Relaxed structures: Fm-3m YH2(111) on Fm-3m TaN(100)

7 cells of YH2(111) on 8 of TaN(100), with [1-21] along [011]; the film is strained by −2.4% and −3.4% in the plane and +1.1% along its normal. The learned potential PET-MAD placed the film on the substrate, for up to three pairs of terminations. DFT then relaxed up to 6 Å on each side of the interface, with the rest of the substrate held and the rest of the film rigid, and the same atoms of each slab alone.

The interface (56 H, 48 N, 48 Ta and 28 Y atoms), relaxed in r2SCAN+rVV10:
180
Lattice="-6.2063 0 0 -3.1032 -12.4126 0 0 0 38.4" pbc="T T F"
N -6.484 -9.41 7.205
N -3.381 -9.41 7.205
N -6.484 -6.307 7.205
N -3.381 -6.307 7.205
N -6.484 -3.204 7.205
N -3.381 -3.204 7.205
N -3.381 -0.101 7.205
N -0.277 -0.101 7.205
Ta -8.037 -10.965 7.566
Ta -4.934 -10.965 7.566
Ta -8.037 -7.862 7.566
Ta -4.934 -7.862 7.566
Ta -4.934 -4.759 7.566
Ta -1.831 -4.759 7.566
Ta -4.934 -1.655 7.566
Ta -1.831 -1.655 7.566
Ta -6.444 -9.388 9.491
Ta -3.341 -9.388 9.491
Ta -6.444 -6.285 9.491
Ta -3.341 -6.285 9.491
Ta -6.444 -3.182 9.491
Ta -3.341 -3.182 9.491
Ta -3.341 -0.079 9.491
Ta -0.238 -0.079 9.491
N -7.995 -10.936 9.742
N -4.892 -10.936 9.742
N -7.995 -7.833 9.742
N -4.892 -7.833 9.742
N -4.892 -4.73 9.742
N -1.789 -4.73 9.742
N -4.892 -1.627 9.742
N -1.789 -1.627 9.742
N -6.507 -9.402 11.746
N -3.404 -9.402 11.746
N -6.507 -6.299 11.746
N -3.404 -6.299 11.746
N -6.507 -3.196 11.746
N -3.404 -3.196 11.746
N -3.404 -0.093 11.746
N -0.301 -0.093 11.746
Ta -8.05 -10.951 11.957
Ta -4.947 -10.951 11.957
Ta -8.05 -7.848 11.957
Ta -4.947 -7.848 11.957
Ta -4.947 -4.744 11.957
Ta -1.844 -4.744 11.957
Ta -4.947 -1.641 11.957
Ta -1.844 -1.641 11.957
Ta -3.179 -9.358 13.947
Ta -6.384 -6.344 13.939
Ta -6.39 -12.403 13.959
Ta -6.567 -9.373 13.976
Ta -3.492 -6.201 13.977
Ta -3.452 -3.317 13.962
Ta -6.589 -3.065 13.957
Ta -0.4 -0.166 13.976
N -8.07 -11.055 14.171
N -4.87 -10.815 14.173
N -4.883 -7.934 14.192
N -8.041 -7.694 14.2
N -1.791 -4.776 14.179
N -5.085 -4.672 14.222
N -1.997 -1.68 14.207
N -4.897 -1.601 14.156
N -3.257 -9.329 16.137
N -6.492 -12.354 16.168
N -6.559 -9.397 16.215
N -6.415 -6.348 16.164
N -3.428 -6.23 16.205
N -3.388 -3.309 16.185
N -6.564 -3.081 16.191
N -0.383 -0.202 16.183
Ta -8.163 -11.008 16.395
Ta -4.856 -10.859 16.385
Ta -4.887 -7.922 16.423
Ta -1.757 -4.797 16.447
Ta -5.066 -4.693 16.44
Ta -4.889 -1.618 16.377
Ta -2.051 -1.638 16.426
Ta -8.03 -7.726 16.46
Ta -3.333 -12.334 18.391
Ta -6.402 -9.418 18.407
Ta -3.531 -9.379 18.429
Ta -6.497 -6.257 18.402
Ta -3.493 -6.338 18.442
Ta -6.465 -3.187 18.399
Ta -3.573 -3.15 18.428
Ta -3.389 -0.221 18.397
N -5.01 -11.041 18.64
N -8.011 -10.825 18.581
N -1.831 -1.71 18.598
N -8.07 -7.856 18.709
N -5.009 -7.813 18.702
N -4.958 -4.762 18.688
N -1.915 -4.727 18.707
N -5.06 -1.564 18.655
H -3.155 -11.964 20.292
H -6.248 -9.627 20.339
H -6.258 -6.278 20.324
H -6.274 -2.992 20.323
H -3.214 -0.574 20.282
Y -5.078 -11.458 21.119
Y -8.238 -9.875 21.112
Y -4.984 -8.004 21.13
Y -4.978 -4.589 21.11
Y -2.042 -2.711 21.099
Y -5.094 -1.141 21.13
Y -2.002 -6.294 21.157
H -2.961 -8.081 21.674
H -2.964 -4.508 21.685
H -7.192 -11.661 21.875
H -7.064 -8.096 21.899
H -7.059 -4.49 21.897
H -0.994 -0.932 21.863
H -4.073 -9.828 21.997
H -4.078 -6.296 22.046
H -4.079 -2.764 21.997
H -2.01 -2.762 23.347
H -5.118 -11.597 23.357
H -8.215 -9.827 23.351
H -5.066 -8.061 23.395
H -1.997 -6.294 23.375
H -5.064 -4.531 23.388
H -5.121 -0.995 23.362
Y -7.185 -11.62 24.14
Y -0.978 -0.971 24.142
Y -4.077 -9.87 24.207
Y -7.124 -8.075 24.186
Y -7.12 -4.513 24.182
Y -4.077 -2.722 24.207
Y -4.08 -6.293 24.254
H -2.994 -8.08 24.946
H -2.99 -4.51 24.944
H -3.026 -11.628 24.964
H -6.14 -9.861 24.958
H -6.133 -6.295 24.966
H -6.14 -2.729 24.958
H -3.026 -0.964 24.963
H -7.16 -11.615 26.408
H -4.057 -9.842 26.408
H -7.16 -8.069 26.408
H -4.057 -6.295 26.408
H -7.16 -4.522 26.408
H -4.057 -2.749 26.408
H -0.954 -0.976 26.408
Y -3.015 -11.617 27.193
Y -6.118 -9.844 27.193
Y -3.015 -8.07 27.193
Y -6.118 -6.297 27.193
Y -3.015 -4.524 27.193
Y -6.118 -2.751 27.193
Y -3.015 -0.977 27.193
H -5.076 -11.614 28.007
H -8.179 -9.841 28.007
H -5.076 -8.068 28.007
H -1.973 -6.294 28.007
H -5.076 -4.521 28.007
H -1.973 -2.748 28.007
H -5.076 -0.975 28.007
H -3.01 -11.613 29.469
H -6.113 -9.84 29.469
H -3.01 -8.066 29.469
H -6.113 -6.293 29.469
H -3.01 -4.52 29.469
H -6.113 -2.747 29.469
H -3.01 -0.974 29.469
Y -5.066 -11.614 30.198
Y -8.169 -9.841 30.198
Y -5.066 -8.067 30.198
Y -1.963 -6.294 30.198
Y -5.066 -4.521 30.198
Y -1.963 -2.748 30.198
Y -5.066 -0.974 30.198
H -7.125 -11.608 31.169
H -4.022 -9.835 31.169
H -7.125 -8.062 31.169
H -4.022 -6.289 31.169
H -7.125 -4.515 31.169
H -4.022 -2.742 31.169
H -0.918 -0.969 31.169

The strained slab of Fm-3m YH2(111) alone (56 H and 28 Y atoms), relaxed in r2SCAN+rVV10:
84
Lattice="-6.2063 0 0 -3.1032 -12.4126 0 0 0 24" pbc="T T F"
H -2.916 -11.607 6.549
H -6.019 -9.833 6.549
H -2.916 -8.06 6.549
H -6.019 -6.287 6.549
H -2.916 -4.514 6.549
H -6.019 -2.74 6.549
H -2.916 -0.967 6.549
Y -4.979 -11.606 7.535
Y -8.082 -9.833 7.535
Y -4.979 -8.06 7.535
Y -1.876 -6.287 7.535
Y -4.979 -4.513 7.535
Y -1.876 -2.74 7.535
Y -4.979 -0.967 7.535
H -7.039 -11.607 8.219
H -3.936 -9.834 8.219
H -7.039 -8.061 8.219
H -3.936 -6.288 8.219
H -7.039 -4.514 8.219
H -3.936 -2.741 8.219
H -0.833 -0.968 8.219
H -4.971 -11.608 9.692
H -8.074 -9.835 9.692
H -4.971 -8.061 9.692
H -1.868 -6.288 9.692
H -4.971 -4.515 9.692
H -1.868 -2.742 9.692
H -4.971 -0.969 9.692
Y -7.032 -11.608 10.491
Y -3.928 -9.835 10.491
Y -7.032 -8.062 10.491
Y -3.928 -6.289 10.491
Y -7.032 -4.515 10.491
Y -3.928 -2.742 10.491
Y -0.825 -0.969 10.491
H -9.093 -11.608 11.29
H -5.99 -9.835 11.29
H -2.887 -8.061 11.29
H -5.99 -6.288 11.29
H -2.887 -4.515 11.29
H -5.99 -2.742 11.29
H -2.887 -0.968 11.29
H -7.031 -11.604 12.723
H -3.927 -9.831 12.723
H -7.031 -8.058 12.723
H -3.927 -6.285 12.723
H -7.031 -4.511 12.723
H -3.927 -2.738 12.723
H -0.824 -0.965 12.723
Y -9.092 -11.606 13.507
Y -5.989 -9.833 13.507
Y -2.885 -8.059 13.507
Y -5.989 -6.286 13.507
Y -2.885 -4.513 13.507
Y -5.989 -2.74 13.507
Y -2.885 -0.966 13.507
H -4.947 -11.603 14.321
H -8.05 -9.83 14.321
H -4.947 -8.057 14.321
H -1.843 -6.283 14.321
H -4.947 -4.51 14.321
H -1.843 -2.737 14.321
H -4.947 -0.964 14.321
H -9.087 -11.602 15.784
H -5.984 -9.829 15.784
H -2.88 -8.056 15.784
H -5.984 -6.282 15.784
H -2.88 -4.509 15.784
H -5.984 -2.736 15.784
H -2.88 -0.963 15.784
Y -4.937 -11.603 16.512
Y -8.04 -9.83 16.512
Y -4.937 -8.056 16.512
Y -1.834 -6.283 16.512
Y -4.937 -4.51 16.512
Y -1.834 -2.737 16.512
Y -4.937 -0.964 16.512
H -6.996 -11.597 17.483
H -3.893 -9.824 17.483
H -6.996 -8.051 17.483
H -3.893 -6.278 17.483
H -6.996 -4.504 17.483
H -3.892 -2.731 17.483
H -0.789 -0.958 17.483
